Relaxed structures from a DFT study of a Ga dangling bond (backed by three N) near the interface of Si3N4 on the polar faces of GaN

They can include metastable forms and reference structures, such as a clean host or a free molecule. Learned potentials proposed many of the starting structures, and made any amorphous part.

A reaction's end (Ga75H22N146OSi50, net moment 1 μB), relaxed in r2SCAN:
294
Lattice="11.4786 0 0 -0.4415 11.4701 0 -0.2932 -0.2245 23.9293" pbc="T T T"
H 7.233 10.305 0.018
N 10.163 1.23 0.437
N 0.035 6.632 0.541
N 9.185 4.405 0.683
N 1.689 0.433 0.829
N 6.993 1.966 0.785
N 3.84 2.715 0.843
N 0.762 3.567 0.84
N 6.136 4.981 0.767
N 2.17 8.858 0.822
N 10.541 9.636 0.771
N 4.304 11.091 0.785
N 3.06 5.777 0.852
N 8.305 7.357 0.92
N 5.265 8.078 0.884
N 7.417 10.405 1.005
Ga 8.737 2.499 1.251
Ga 10.136 7.843 1.344
Ga 9.234 10.971 1.31
Ga 6.532 0.277 1.448
Ga 0.405 1.677 1.357
Ga 5.695 3.171 1.409
Ga 10.95 4.877 1.421
Ga 4.753 6.263 1.411
Ga 1.788 7.031 1.36
Ga 0.843 10.184 1.377
Ga 3.372 0.902 1.456
Ga 2.585 4.09 1.465
Ga 7.85 5.564 1.46
Ga 3.918 9.336 1.489
Ga 6.999 8.615 1.553
N 0.357 1.743 3.33
N 8.796 2.508 3.261
N 10.967 4.835 3.337
N 1.694 7.091 3.342
N 10.107 7.85 3.303
N 9.222 10.94 3.286
N 6.535 0.2 3.397
N 3.475 0.951 3.403
N 5.656 3.263 3.366
N 2.571 4.006 3.405
N 7.876 5.553 3.376
N 4.815 6.319 3.378
N 3.912 9.365 3.405
N 0.816 10.125 3.35
N 7.003 8.615 3.454
Ga 1.682 0.451 3.98
Ga 10.09 1.239 3.98
Ga 7.016 1.999 3.955
Ga 3.903 2.738 4.023
Ga 0.802 3.512 3.991
Ga 9.211 4.27 3.978
Ga 6.104 5.033 4.014
Ga 3.025 5.812 3.978
Ga -0.051 6.606 4.007
Ga 8.353 7.339 4.011
Ga 5.232 8.085 4.05
Ga 2.122 8.864 4.01
Ga 10.531 9.649 3.966
Ga 7.46 10.428 3.998
Ga 4.346 11.159 4.048
N 10.091 1.226 5.944
N 7.011 1.991 5.925
N 0.809 3.516 5.948
N 9.214 4.278 5.93
N 3.024 5.812 5.944
N 10.529 9.65 5.926
N 7.458 10.414 5.95
N 1.689 0.461 5.953
N 3.905 2.749 5.977
N 6.117 5.038 5.957
N -0.064 6.587 5.954
N 8.344 7.347 5.952
N 5.231 8.098 5.984
N 2.132 8.878 5.959
N 4.347 11.161 5.994
Ga 6.568 0.212 6.583
Ga 3.448 0.968 6.605
Ga 0.375 1.735 6.603
Ga 8.766 2.496 6.579
Ga 5.682 3.249 6.579
Ga 2.575 4.032 6.583
Ga 10.977 4.796 6.579
Ga 7.887 5.558 6.558
Ga 4.787 6.304 6.59
Ga 1.71 7.092 6.582
Ga 10.103 7.881 6.591
Ga 7.007 8.628 6.569
Ga 3.896 9.37 6.596
Ga 0.809 10.152 6.603
Ga 9.219 10.915 6.599
N 6.561 0.198 8.547
N 8.761 2.501 8.538
N 5.68 3.247 8.538
N 10.987 4.802 8.536
N 7.881 5.572 8.501
N 4.79 6.295 8.544
N 1.714 7.099 8.531
N 10.108 7.907 8.543
N 6.999 8.63 8.517
N 3.894 9.353 8.54
N 3.451 0.972 8.574
N 0.382 1.735 8.58
N 2.574 4.034 8.553
N 0.817 10.151 8.578
N 9.219 10.914 8.564
Ga 9.203 4.304 9.122
Ga 6.134 5.029 9.148
Ga -0.057 6.61 9.131
Ga 8.337 7.36 9.117
Ga 5.24 8.087 9.133
Ga 4.34 11.134 9.13
Ga 1.691 0.447 9.239
Ga 10.084 1.23 9.19
Ga 6.999 1.978 9.181
Ga 3.909 2.77 9.163
Ga 0.819 3.52 9.205
Ga 3.013 5.821 9.175
Ga 2.134 8.869 9.21
Ga 7.453 10.398 9.179
Ga 10.546 9.679 9.271
N 8.348 7.379 11.038
N 10.069 1.246 11.14
N 3.91 2.788 11.146
N 9.196 4.34 11.054
N 6.144 5.001 11.11
N 3.003 5.832 11.145
N -0.059 6.643 11.059
N 5.25 8.048 11.079
N 4.302 11.086 11.076
N 1.715 0.44 11.243
N 6.996 1.955 11.161
N 0.816 3.537 11.215
N 2.151 8.848 11.18
N 7.442 10.39 11.152
N 10.562 9.745 11.315
Ga 3.507 0.972 11.629
Ga 10.951 4.88 11.644
Ga 6.496 0.141 11.714
Ga 8.777 2.563 11.702
Ga 7.879 5.629 11.712
Ga 4.803 6.259 11.701
Ga 10.091 7.907 11.729
Ga 7.004 8.59 11.705
Ga 3.939 9.283 11.74
Ga 0.349 1.722 11.838
Ga 5.695 3.235 11.759
Ga 2.583 4.081 11.781
Ga 1.663 7.08 11.813
Ga 9.136 10.997 11.874
Ga 0.921 10.115 11.991
H 0.259 1.575 13.387
N 6.099 -0.104 13.537
O 3.819 1.159 13.566
N 8.935 2.942 13.562
N 10.792 5.195 13.589
N 8.072 5.765 13.639
N 4.939 6.095 13.623
N 9.996 7.81 13.633
N 6.973 8.251 13.595
H 3.211 3.034 13.758
N 3.004 4.045 13.801
N 1.414 7.124 13.753
N 4.064 8.666 13.752
H 3.353 0.378 13.919
N 5.592 3.131 13.853
N 9.01 -0.01 13.959
H -0.019 4.528 13.999
N 1.621 9.848 13.988
H 6.576 3.308 14.083
Si 9.142 4.562 14.086
H 4.295 9.605 14.114
Si 8.399 7.408 14.154
Si 5.487 7.602 14.206
Si -0.219 6.832 14.269
Si 4.666 4.624 14.393
Si 5.451 1.23 14.491
H 0.445 2.661 14.462
Si 2.401 8.338 14.5
H 9.311 10.961 14.493
Si 6.941 11.163 14.632
Si 8.787 1.7 14.72
N 7.189 1.354 15.243
N 0.537 3.395 15.174
Si 0.891 10.584 15.284
Si 2.142 3.873 15.388
N 1.511 0.797 15.535
N 10.669 10.622 15.697
N 9.192 4.328 15.757
N 4.62 0.405 15.943
N 10.071 1.826 15.918
N 3.339 2.717 15.915
N 5.693 7.625 15.917
N 8.47 7.849 15.862
N 6.578 10.154 15.942
N -0.383 6.783 16.021
N 4.726 4.797 16.11
Si 10.586 3.447 16.191
N 2.809 8.028 16.19
Si -0.131 0.788 16.296
Si 3.001 1.143 16.351
H 9.039 5.124 16.363
N 1.969 5.262 16.405
Si 7.038 8.573 16.452
Si 9.805 7.579 16.907
Si 4.382 7.916 16.92
N 1.295 10.022 16.924
Si 5.268 10.843 16.942
H 6.39 2.006 17.039
Si 4.543 3.312 17.019
Si 3.469 5.384 17.23
Si 0.492 5.751 17.165
Si -0.361 10.187 17.324
N 11.077 4.2 17.619
Si 2.516 9.152 17.627
N 4.255 9.551 17.563
N 5.695 2.321 17.726
H 6.819 6.03 17.84
N -0.154 0.306 18.016
N 2.567 1.341 17.979
N 10.306 8.902 17.955
N 9.403 6.424 18.094
N 4.081 6.683 18.118
N 6.863 0.1 18.184
N 3.496 3.992 18.218
N 7.091 8.746 18.164
H 2.032 0.605 18.412
N 0.612 6.736 18.596
H 8.739 2.132 18.67
Si 7.932 5.979 18.802
Si 7.378 10.34 18.891
Si 2.665 2.728 18.972
N 9.646 2.195 19.127
Si 10.065 3.875 19.066
Si 5.93 1.252 19.165
N 8.359 4.413 19.34
Si 10.359 0.674 19.437
Si 10.57 6.503 19.382
N 2.11 8.835 19.354
N 8.981 10.657 19.517
Si 6.505 8.109 19.734
Si 10.111 9.284 19.661
Si 4.285 6.263 19.85
N 4.978 -0.073 19.958
N 1.286 3.02 19.979
Si 1.61 7.256 19.959
N 3.806 2.297 20.146
N 10.931 4.97 20.082
N 5.432 4.886 20.171
N 2.57 5.848 20.282
N 7.503 6.844 20.255
N 9.901 7.758 20.327
N 4.898 7.908 20.291
N 6.639 9.74 20.326
N 6.404 2.462 20.371
Si 7.121 4.026 20.445
N 2.143 0.308 20.526
Si 1.122 4.645 20.63
N -0.026 9.879 20.609
Si 1.721 10.053 20.602
Si 3.778 0.731 20.81
Si 4.902 3.355 20.771
Si 4.784 9.727 20.817
N 10.989 0.923 21.143
Si 1.128 1.586 21.072
H -0.386 10.693 21.125
Si 8.697 7.359 21.481
H 0.168 8.223 21.527
N 0.708 7.358 21.566
N 3.143 9.869 21.686
Si 7.264 10.088 21.924
N 8.362 0.28 22.146
N 7.368 4.293 22.177
N 0.774 4.825 22.332
N 8.209 8.739 22.319
N 4.524 3.631 22.423
N 9.55 6.018 22.364
N 5.533 10.142 22.41
H 7.565 0.814 22.514
N 4.083 0.934 22.481
Si 9.804 1.251 22.511
N 1.678 2.298 22.544
N 10.124 3.028 22.517
H 5.503 6.113 22.561
Si -0.161 6.233 22.661
Si 8.973 4.388 22.842
Si 5.793 4.718 22.952
Si 4.056 10.824 22.971
Si 3.431 2.402 23.055
Si 0.38 3.347 23.052
H 1.937 8.631 23.729
H 10.177 9.396 23.679
H 7.955 7.284 23.839
H 5.009 7.908 23.794

A reaction's end (Ga75H22N146OSi50, net moment 1 μB), relaxed in r2SCAN:
294
Lattice="11.4786 0 0 -0.4415 11.4701 0 -0.2932 -0.2245 23.9293" pbc="T T T"
H 7.206 10.323 0.016
N 10.158 1.23 0.443
N 0.031 6.627 0.544
N 9.183 4.401 0.685
N 1.683 0.435 0.83
N 6.989 1.97 0.785
N 3.837 2.714 0.841
N 0.76 3.564 0.838
N 6.132 4.983 0.762
N 3.056 5.779 0.848
N 2.164 8.86 0.817
N 10.534 9.636 0.767
N 4.303 11.092 0.787
N 8.3 7.357 0.916
N 5.258 8.08 0.877
N 7.409 10.409 1.001
Ga 8.732 2.502 1.246
Ga 10.13 7.842 1.335
Ga 9.225 10.972 1.301
Ga 6.526 0.282 1.446
Ga 3.368 0.903 1.45
Ga 0.401 1.679 1.355
Ga 5.69 3.176 1.402
Ga 10.948 4.875 1.414
Ga 4.749 6.265 1.402
Ga 1.784 7.033 1.353
Ga 0.837 10.185 1.369
Ga 2.582 4.091 1.455
Ga 7.845 5.563 1.452
Ga 6.992 8.618 1.54
Ga 3.913 9.338 1.483
N 0.349 1.753 3.325
N 8.786 2.518 3.256
N 10.959 4.843 3.329
N 1.688 7.1 3.334
N 10.098 7.855 3.294
N 0.807 10.132 3.342
N 9.21 10.947 3.277
N 6.525 0.211 3.392
N 3.466 0.96 3.396
N 5.648 3.272 3.359
N 2.564 4.017 3.395
N 7.867 5.559 3.369
N 4.807 6.327 3.37
N 6.992 8.621 3.443
N 3.903 9.372 3.399
Ga 7.005 2.01 3.95
Ga 1.673 0.461 3.969
Ga 10.079 1.25 3.967
Ga 3.894 2.749 4.013
Ga 0.796 3.524 3.981
Ga 9.203 4.28 3.972
Ga 6.094 5.043 4.009
Ga 3.018 5.821 3.972
Ga -0.057 6.613 3.998
Ga 8.341 7.346 3.997
Ga 5.222 8.092 4.045
Ga 2.114 8.871 4.003
Ga 10.521 9.657 3.952
Ga 7.445 10.436 3.985
Ga 4.336 11.166 4.04
N 1.675 0.48 5.938
N 10.074 1.248 5.922
N 6.997 2.007 5.917
N 0.799 3.538 5.933
N 9.204 4.295 5.921
N 3.012 5.83 5.935
N -0.072 6.6 5.939
N 8.326 7.359 5.934
N 2.119 8.892 5.948
N 10.511 9.664 5.908
N 7.435 10.428 5.931
N 3.893 2.77 5.962
N 6.103 5.053 5.95
N 5.215 8.111 5.978
N 4.333 11.175 5.981
Ga 6.551 0.228 6.577
Ga 3.439 0.989 6.588
Ga 0.358 1.76 6.582
Ga 8.751 2.514 6.573
Ga 5.666 3.265 6.577
Ga 2.565 4.051 6.582
Ga 10.968 4.813 6.576
Ga 7.872 5.571 6.552
Ga 4.772 6.318 6.593
Ga 1.7 7.108 6.583
Ga 10.087 7.887 6.566
Ga 6.992 8.641 6.56
Ga 3.881 9.386 6.593
Ga 0.794 10.168 6.583
Ga 9.195 10.937 6.567
N 6.537 0.221 8.537
N 3.445 1.003 8.54
N 0.357 1.776 8.543
N 8.742 2.527 8.525
N 5.663 3.265 8.528
N 2.564 4.061 8.542
N 10.977 4.825 8.528
N 7.866 5.586 8.488
N 4.773 6.312 8.543
N 1.703 7.124 8.527
N 10.086 7.905 8.503
N 6.982 8.647 8.503
N 3.876 9.377 8.534
N 0.789 10.176 8.545
N 9.18 10.951 8.513
Ga 9.194 4.327 9.12
Ga -0.067 6.634 9.129
Ga 8.32 7.373 9.109
Ga 5.222 8.106 9.131
Ga 4.314 11.162 9.128
Ga 1.676 0.491 9.181
Ga 10.07 1.253 9.166
Ga 6.982 2.001 9.18
Ga 3.891 2.798 9.176
Ga 0.817 3.55 9.214
Ga 6.12 5.044 9.151
Ga 2.995 5.841 9.202
Ga 2.108 8.903 9.211
Ga 10.492 9.692 9.188
Ga 7.428 10.419 9.165
N 9.197 4.365 11.047
N 8.325 7.385 11.026
N 1.696 0.532 11.128
N 10.057 1.27 11.111
N 3.898 2.816 11.139
N 6.135 5.013 11.101
N -0.062 6.678 11.056
N 5.231 8.072 11.073
N 10.428 9.739 11.146
N 7.4 10.412 11.13
N 4.273 11.114 11.074
N 6.984 1.977 11.154
N 0.819 3.582 11.206
N 2.983 5.863 11.161
N 2.101 8.922 11.178
Ga 3.474 0.997 11.634
Ga 10.958 4.911 11.645
Ga 6.468 0.165 11.71
Ga 8.772 2.586 11.691
Ga 7.867 5.64 11.716
Ga 4.79 6.274 11.709
Ga 10.072 7.93 11.705
Ga 6.991 8.605 11.701
Ga 3.905 9.3 11.722
Ga 0.344 1.765 11.809
Ga 5.676 3.25 11.782
Ga 1.657 7.149 11.827
Ga 9.107 11.018 11.821
Ga 2.584 4.103 11.899
Ga 0.735 10.236 11.897
H 0.293 1.6 13.352
N 6.07 -0.106 13.53
N 8.975 2.949 13.545
O 3.845 1.235 13.559
N 10.832 5.221 13.592
N 8.115 5.778 13.632
N 5.013 6.071 13.608
N 10.024 7.838 13.616
N 7.011 8.259 13.591
H 3.382 2.066 13.805
N 2.965 4.18 13.804
N 1.422 7.232 13.781
N 4.142 8.612 13.767
N 9.009 -0.021 13.912
N 5.606 3.15 13.851
H 0.021 4.551 14.002
H 6.571 3.374 14.108
Si 9.179 4.569 14.08
Si 8.436 7.421 14.147
H 4.408 9.545 14.12
H 2.685 10.576 14.105
Si 5.552 7.556 14.21
Si -0.196 6.866 14.28
N 1.971 9.873 14.288
H 0.448 2.658 14.441
Si 4.584 4.611 14.356
H 9.311 10.937 14.423
Si 5.444 1.248 14.476
Si 2.546 8.254 14.593
Si 6.935 11.164 14.61
Si 8.805 1.697 14.693
N 7.207 1.353 15.21
N 0.555 3.377 15.165
Si 2.176 3.879 15.3
Si 0.948 10.573 15.405
N 1.528 0.78 15.569
N 9.218 4.312 15.746
N 10.72 10.567 15.721
N 4.648 0.399 15.95
N 10.085 1.797 15.899
N 3.367 2.703 15.884
N 5.739 7.605 15.927
N 8.501 7.858 15.858
N 6.596 10.154 15.931
N -0.369 6.784 16.031
N 4.712 4.802 16.09
Si 10.613 3.424 16.177
Si -0.124 0.761 16.296
Si 3.035 1.142 16.348
N 2.864 7.933 16.269
H 9.063 5.097 16.363
N 1.963 5.226 16.418
Si 7.068 8.577 16.447
Si 9.819 7.569 16.916
Si 5.285 10.834 16.937
H 6.402 2.003 17.037
Si 4.555 3.315 16.996
Si 4.448 7.874 16.966
N 1.312 9.982 17.023
Si 3.467 5.373 17.221
Si 0.505 5.726 17.168
Si -0.35 10.165 17.372
N 11.074 4.177 17.619
N 4.289 9.528 17.571
N 5.711 2.325 17.723
Si 2.559 9.105 17.672
H 6.827 6.017 17.842
N -0.162 0.295 18.022
N 2.597 1.327 17.979
N 10.299 8.885 17.982
N 9.412 6.409 18.098
N 4.131 6.639 18.148
N 6.878 0.093 18.186
N 3.513 3.976 18.213
N 7.106 8.741 18.165
H 2.058 0.586 18.4
N 0.623 6.718 18.608
H 8.745 2.113 18.663
Si 7.939 5.964 18.801
Si 7.386 10.331 18.898
Si 2.68 2.717 18.962
N 9.641 2.179 19.14
Si 10.068 3.858 19.062
Si 5.938 1.245 19.157
N 8.364 4.399 19.343
Si 10.359 0.661 19.445
Si 10.579 6.485 19.385
N 2.148 8.797 19.393
N 8.987 10.642 19.538
Si 6.514 8.098 19.735
Si 10.113 9.264 19.683
Si 4.302 6.237 19.865
N 4.987 -0.087 19.962
N 1.296 3 19.976
Si 1.622 7.226 19.977
N 10.935 4.949 20.085
N 3.809 2.286 20.153
N 5.449 4.867 20.192
N 2.581 5.819 20.296
N 7.511 6.832 20.255
N 9.914 7.735 20.343
N 4.912 7.893 20.307
N 6.646 9.728 20.33
N 6.411 2.443 20.377
Si 7.126 4.01 20.445
N 2.152 0.287 20.532
Si 1.129 4.623 20.628
N -0.014 9.861 20.617
Si 1.736 10.03 20.616
Si 3.786 0.72 20.807
Si 4.911 3.335 20.776
Si 4.794 9.711 20.824
Si 1.138 1.571 21.068
H -0.368 10.684 21.122
N 10.997 0.91 21.151
Si 8.701 7.341 21.484
H 0.183 8.209 21.539
N 0.719 7.342 21.584
N 3.154 9.855 21.705
Si 7.273 10.074 21.927
N 8.371 0.266 22.152
N 7.371 4.279 22.181
N 0.777 4.81 22.332
N 8.216 8.723 22.325
N 4.527 3.622 22.427
N 9.552 6.002 22.371
N 5.545 10.135 22.42
H 7.569 0.803 22.505
N 4.089 0.927 22.482
Si 9.807 1.244 22.509
N 1.68 2.284 22.546
N 10.124 3.017 22.521
H 5.509 6.111 22.559
Si -0.159 6.218 22.66
Si 8.974 4.377 22.841
Si 5.795 4.713 22.943
Si 0.382 3.334 23.048
Si 4.064 10.818 22.971
Si 3.433 2.394 23.051
H 1.934 8.632 23.725
H 10.167 9.393 23.675
H 7.951 7.289 23.834
H 5 7.911 23.787

A reaction's end (Ga75H22N146OSi50, net moment 1 μB), relaxed in HSE06:
294
Lattice="11.4786 0 0 -0.4415 11.4701 0 -0.2932 -0.2245 23.9293" pbc="T T T"
H 7.236 10.303 0.018
N 10.165 1.23 0.437
N 0.032 6.633 0.534
N 9.186 4.406 0.679
N 1.69 0.433 0.849
N 6.995 1.965 0.804
N 3.841 2.715 0.839
N 0.763 3.567 0.835
N 6.137 4.981 0.762
N 2.17 8.858 0.828
N 10.541 9.637 0.78
N 4.307 11.087 0.779
N 3.059 5.777 0.872
N 8.307 7.359 0.921
N 5.267 8.078 0.891
N 7.418 10.403 1.004
Ga 8.739 2.5 1.252
Ga 10.136 7.843 1.348
Ga 9.233 10.971 1.313
Ga 0.406 1.679 1.358
Ga 5.695 3.172 1.409
Ga 10.952 4.877 1.414
Ga 4.755 6.262 1.414
Ga 1.785 7.031 1.361
Ga 0.843 10.183 1.387
Ga 6.534 0.273 1.45
Ga 3.377 0.902 1.454
Ga 2.585 4.087 1.465
Ga 7.851 5.565 1.456
Ga 3.919 9.336 1.491
Ga 7 8.614 1.556
N 0.356 1.744 3.332
N 8.799 2.509 3.262
N 10.968 4.835 3.332
N 1.693 7.091 3.344
N 10.107 7.849 3.306
N 9.222 10.94 3.289
N 6.536 0.197 3.399
N 3.478 0.95 3.402
N 5.656 3.263 3.366
N 2.571 4.004 3.406
N 7.878 5.552 3.373
N 4.817 6.318 3.381
N 3.912 9.365 3.408
N 0.816 10.124 3.357
N 7.004 8.614 3.458
Ga 1.683 0.453 3.977
Ga 10.091 1.239 3.982
Ga 7.017 1.999 3.952
Ga 3.904 2.737 4.023
Ga 0.802 3.513 3.991
Ga 9.212 4.27 3.977
Ga 6.106 5.033 4.015
Ga 3.026 5.81 3.975
Ga -0.051 6.604 4.008
Ga 8.354 7.337 4.012
Ga 2.123 8.863 4.013
Ga 10.531 9.649 3.969
Ga 7.46 10.428 4.001
Ga 5.233 8.084 4.052
Ga 4.347 11.158 4.051
N 10.091 1.225 5.945
N 7.012 1.99 5.923
N 0.809 3.516 5.948
N 9.215 4.277 5.929
N 3.024 5.811 5.943
N 10.529 9.648 5.929
N 1.69 0.46 5.952
N 3.906 2.747 5.977
N 6.119 5.037 5.958
N -0.064 6.586 5.955
N 8.344 7.345 5.953
N 5.231 8.096 5.986
N 2.133 8.876 5.961
N 7.459 10.413 5.953
N 4.348 11.16 5.996
Ga 6.569 0.211 6.584
Ga 3.449 0.966 6.605
Ga 0.376 1.734 6.602
Ga 8.766 2.495 6.578
Ga 5.683 3.248 6.579
Ga 2.576 4.031 6.583
Ga 10.977 4.795 6.58
Ga 7.888 5.556 6.56
Ga 4.787 6.303 6.59
Ga 1.711 7.089 6.583
Ga 10.103 7.879 6.591
Ga 7.008 8.626 6.571
Ga 3.897 9.368 6.598
Ga 0.81 10.151 6.603
Ga 9.219 10.914 6.601
N 6.561 0.197 8.549
N 8.761 2.5 8.537
N 5.68 3.245 8.538
N 10.987 4.801 8.537
N 7.882 5.569 8.502
N 4.79 6.293 8.545
N 1.714 7.097 8.532
N 10.108 7.904 8.544
N 6.999 8.628 8.519
N 3.895 9.352 8.542
N 3.453 0.97 8.575
N 0.382 1.734 8.579
N 2.575 4.032 8.553
N 0.817 10.149 8.578
N 9.219 10.913 8.566
Ga 9.204 4.302 9.123
Ga 6.134 5.027 9.148
Ga -0.057 6.608 9.132
Ga 8.337 7.358 9.118
Ga 5.241 8.085 9.134
Ga 4.341 11.132 9.133
Ga 1.693 0.446 9.237
Ga 10.084 1.229 9.188
Ga 7 1.977 9.18
Ga 3.91 2.768 9.162
Ga 0.82 3.519 9.203
Ga 3.014 5.819 9.176
Ga 2.134 8.867 9.209
Ga 7.453 10.396 9.181
Ga 10.546 9.677 9.271
N 8.347 7.377 11.039
N 10.069 1.245 11.139
N 3.912 2.784 11.147
N 9.197 4.338 11.056
N 6.144 4.997 11.11
N 3.004 5.829 11.147
N -0.059 6.64 11.061
N 5.25 8.044 11.082
N 4.304 11.082 11.079
N 1.718 0.437 11.24
N 6.996 1.955 11.16
N 0.818 3.537 11.213
N 2.151 8.846 11.18
N 7.442 10.387 11.156
N 10.562 9.742 11.316
Ga 3.51 0.968 11.63
Ga 10.952 4.877 11.644
Ga 6.497 0.141 11.716
Ga 8.778 2.561 11.703
Ga 7.88 5.626 11.712
Ga 4.804 6.255 11.703
Ga 10.089 7.904 11.73
Ga 7.004 8.586 11.708
Ga 3.938 9.278 11.738
Ga 0.351 1.72 11.83
Ga 5.695 3.233 11.758
Ga 2.586 4.077 11.778
Ga 1.662 7.079 11.814
Ga 9.137 10.997 11.869
Ga 0.921 10.114 11.987
H 0.264 1.573 13.385
N 6.102 -0.09 13.54
O 3.824 1.161 13.568
N 8.935 2.942 13.562
N 10.795 5.191 13.59
N 8.075 5.76 13.638
N 4.941 6.085 13.625
N 9.991 7.802 13.633
N 6.97 8.239 13.597
H 3.212 3.033 13.77
N 3.003 4.043 13.805
N 1.407 7.13 13.754
N 4.061 8.659 13.751
H 3.357 0.391 13.932
N 5.589 3.127 13.859
N 9.006 0 13.967
H -0.021 4.525 14.006
N 1.62 9.848 13.99
H 6.569 3.304 14.091
Si 9.148 4.56 14.083
H 4.296 9.593 14.116
Si 8.396 7.398 14.155
Si 5.484 7.593 14.206
Si -0.224 6.829 14.268
Si 4.659 4.617 14.396
Si 5.449 1.239 14.494
H 0.453 2.658 14.475
Si 2.398 8.34 14.5
H 9.306 10.973 14.501
Si 6.938 11.176 14.639
Si 8.789 1.705 14.725
N 7.187 1.361 15.25
N 0.543 3.395 15.18
Si 0.896 10.585 15.287
Si 2.146 3.878 15.394
N 1.515 0.797 15.54
N 10.676 10.628 15.697
N 9.197 4.325 15.752
N 4.621 0.413 15.944
N 10.079 1.829 15.917
N 3.34 2.72 15.915
N 5.691 7.625 15.916
N 8.466 7.845 15.862
N 6.576 10.158 15.942
N -0.389 6.779 16.019
N 4.714 4.797 16.113
Si 10.589 3.449 16.188
N 2.809 8.03 16.191
Si -0.125 0.79 16.296
Si 3.004 1.146 16.354
H 9.044 5.118 16.36
N 1.963 5.263 16.412
Si 7.035 8.575 16.446
Si 9.803 7.577 16.905
Si 4.383 7.919 16.919
N 1.295 10.023 16.923
Si 5.268 10.846 16.941
H 6.375 1.995 17.037
Si 4.536 3.313 17.022
Si 3.463 5.386 17.232
Si 0.481 5.751 17.166
Si -0.36 10.19 17.322
N 11.071 4.207 17.618
Si 2.517 9.15 17.621
N 4.252 9.554 17.555
N 5.683 2.314 17.724
H 6.819 6.039 17.845
N 10.305 8.902 17.948
N -0.153 0.307 18.014
N 2.564 1.349 17.978
N 9.407 6.423 18.095
N 4.079 6.686 18.117
N 6.851 0.103 18.184
N 3.498 3.995 18.224
N 7.087 8.751 18.16
H 2.026 0.614 18.409
N 0.609 6.739 18.592
H 8.736 2.142 18.7
Si 7.935 5.984 18.803
Si 7.372 10.344 18.885
Si 2.67 2.729 18.976
N 9.655 2.203 19.125
Si 10.066 3.884 19.064
Si 5.915 1.257 19.164
N 8.361 4.418 19.343
N 2.112 8.834 19.347
Si 10.363 0.677 19.435
Si 10.572 6.509 19.384
N 8.978 10.662 19.506
Si 10.108 9.289 19.65
Si 6.504 8.112 19.729
Si 4.284 6.267 19.845
Si 1.607 7.256 19.95
N 4.98 -0.073 19.958
N 1.294 3.027 19.982
N 3.815 2.288 20.142
N 10.936 4.975 20.08
N 5.431 4.891 20.179
N 2.568 5.852 20.277
N 7.501 6.847 20.253
N 9.896 7.766 20.323
N 4.899 7.913 20.284
N 6.64 9.742 20.32
N 6.403 2.472 20.362
Si 7.116 4.039 20.443
N 2.141 0.31 20.52
Si 1.125 4.653 20.628
N -0.023 9.883 20.591
Si 1.723 10.054 20.589
Si 3.776 0.722 20.812
Si 4.905 3.353 20.77
Si 4.786 9.733 20.809
N 10.993 0.924 21.143
Si 1.131 1.592 21.068
H -0.381 10.696 21.107
N 0.697 7.353 21.547
Si 8.694 7.361 21.476
H 0.153 8.214 21.499
N 3.146 9.883 21.673
Si 7.266 10.087 21.918
N 8.371 0.274 22.149
N 7.368 4.295 22.174
N 0.774 4.826 22.328
N 8.201 8.735 22.317
N 4.525 3.626 22.421
N 9.547 6.018 22.358
N 5.535 10.143 22.401
H 7.572 0.812 22.499
N 4.08 0.932 22.481
Si 9.809 1.25 22.515
N 1.68 2.3 22.542
N 10.126 3.026 22.519
H 5.498 6.108 22.558
Si -0.168 6.23 22.651
Si 8.974 4.388 22.839
Si 5.793 4.714 22.947
Si 0.38 3.347 23.047
Si 4.059 10.824 22.965
Si 3.431 2.401 23.052
H 1.934 8.635 23.738
H 10.18 9.396 23.69
H 7.962 7.291 23.842
H 5.011 7.905 23.803
